Relaxed point defects in SiSeS (P21/c)

Each is one defect in a periodic cell, named by the atoms that it adds and removes. Nearby atoms may have rearranged, and its site needn't be the most stable one. Unless it was free, the lattice is the bulk crystal's, which may come from another functional.

One interstitial K atom (KS16Se16Si16, charge +1), relaxed in r2SCAN+rVV10:
49
Lattice="5.0347 -7.6851 5.6134 5.0347 7.6851 5.6134 -3.2261 0 11.9167" pbc="T T T"
Se 0.996 1.002 2.939
Si 4.208 -1.053 4.874
Si 4.423 6.564 5.011
Se 3.236 -2.949 5.624
S 3.362 0.774 5.615
Se 3.236 4.752 5.652
S -0.024 -0.928 6.029
Si 5.349 0.992 6.312
Si -0.694 1.052 6.568
Si 3.622 -2.82 7.869
Si 3.609 4.694 7.893
S 5.656 -2.92 8.524
Se 5.844 0.853 8.544
S 2.937 -4.697 8.604
Se 2.456 -1.032 8.641
S 5.63 4.551 8.587
S 2.826 2.866 8.67
Se -0.768 0.952 8.852
Si 4.969 -4.803 9.262
Si 4.841 2.726 9.363
Si 3.064 6.662 10.775
Si 2.838 -1.096 10.883
S 8.752 0.825 11.171
Se 5.406 -4.758 11.525
Se 1.712 -2.934 11.634
S 4.858 -0.962 11.586
S 2.101 0.775 11.604
Se 5.212 2.763 11.607
Se 1.716 5.008 11.559
S -1.823 -0.963 11.971
Si 4.112 0.904 12.31
Si -2.538 0.966 12.593
Si 2.056 4.733 13.804
Si 2.023 -2.756 13.882
Se 7.671 -1.074 14.161
S 1.294 2.798 14.284
Se 0.823 -0.939 14.526
S 4.052 -2.937 14.561
Se 4.429 0.872 14.592
S 4.027 4.592 14.583
S 1.241 -4.534 14.776
Si 3.216 2.695 15.185
Si 3.314 -4.814 15.263
S 7.567 1.031 16.674
Se 3.674 -4.901 17.507
S 2.986 -0.838 17.516
Se 3.157 2.902 17.466
K 5.374 1.012 18.513
Se 5.823 -1.306 20.307

One interstitial K atom (KS16Se16Si16, charge -1), loosely relaxed in r2SCAN+rVV10:
49
Lattice="5.0347 -7.6851 5.6134 5.0347 7.6851 5.6134 -3.2261 0 11.9167" pbc="T T T"
Se 0.89 1.083 2.937
Si 4.316 -1.022 5.022
Se 3.233 -2.93 5.525
S 3.595 0.889 5.677
Se 3.328 4.816 5.662
S -0.13 -0.822 6.047
Si 5.474 -6.545 6.313
Si 5.619 1.046 6.346
Si 3.388 -2.869 7.8
Si 3.596 4.953 7.931
S 5.469 -2.959 8.44
Se 2.192 -1.142 8.447
S 2.762 -4.763 8.629
Se 5.961 1.06 8.597
S 5.616 4.823 8.6
S 2.881 3.082 8.661
Se -0.641 1.099 8.961
Si 4.774 -4.77 9.294
Si 4.903 2.938 9.363
Si 3.395 -1.465 10.602
Si 9.289 -0.939 10.558
S 2.98 0.738 10.849
Si 2.889 6.681 10.937
S 8.511 0.928 11.26
Se 5.136 -4.725 11.557
Se 1.299 -2.441 11.644
Se 5.346 3.063 11.592
Se 1.683 4.862 11.665
S -1.993 -0.741 11.949
S 5.692 -0.733 11.884
Si 4.607 0.964 12.173
Si 4.118 -6.622 12.293
K 0.624 0.983 12.425
Si 1.814 -2.806 13.754
Si 1.955 4.932 13.918
Se 7.498 -0.923 14.325
S 1.161 -4.752 14.421
S 3.849 -2.9 14.467
Se 4.25 0.974 14.482
S 3.963 4.76 14.609
Se 0.707 -1.052 14.712
S 1.173 3.091 14.688
Si 3.141 -4.78 15.166
Si 3.248 2.843 15.252
S 7.139 0.87 17.24
Se 3.309 -4.661 17.457
Se 3.568 2.835 17.51
S 3.113 -0.862 17.606
Se 5.839 -0.909 20.205

One interstitial K atom (KS16Se16Si16, atomic moments summing to 0.5 μB), relaxed in r2SCAN+rVV10:
49
Lattice="5.0347 -7.6851 5.6134 5.0347 7.6851 5.6134 -3.2261 0 11.9167" pbc="T T T"
Se 0.859 1.029 2.952
Si 4.354 -1.025 5.009
Se 3.239 -2.908 5.545
S 3.635 0.899 5.619
Se 3.28 4.809 5.639
S -0.177 -0.842 6.023
Si 5.405 -6.597 6.335
Si 5.644 1.044 6.331
Si 3.448 -2.884 7.815
Si 3.623 4.955 7.894
Se 2.314 -1.087 8.449
S 2.772 -4.77 8.607
S 5.481 -2.963 8.554
Se 5.971 1.061 8.59
S 2.909 3.095 8.64
S 5.644 4.834 8.573
Se -0.639 1.036 8.981
Si 4.772 -4.814 9.325
Si 4.933 2.955 9.328
Si 9.272 -0.972 10.51
Si 3.349 -1.171 10.628
S 2.813 0.93 10.894
Si 2.845 6.685 10.906
S 8.456 0.873 11.233
Se 5.129 -4.769 11.581
Se 1.616 -2.494 11.6
Se 5.41 3.021 11.572
Se 1.702 4.841 11.641
S 5.281 -0.85 11.822
S -2.028 -0.77 11.947
Si 4.471 1.045 12.206
Si 4.084 -6.652 12.313
K 0.493 0.991 12.543
Si 1.976 -2.805 13.787
Si 1.978 4.952 13.895
Se 7.516 -0.921 14.278
S 1.234 -4.742 14.354
Se 4.245 0.993 14.496
S 3.958 -2.941 14.587
S 3.988 4.778 14.6
Se 0.761 -1.105 14.688
S 1.186 3.126 14.691
Si 3.173 -4.829 15.201
Si 3.25 2.884 15.265
S 7.107 0.864 17.229
Se 3.218 -4.697 17.493
Se 3.591 2.85 17.516
S 3.144 -0.866 17.603
Se 5.846 -0.893 20.16
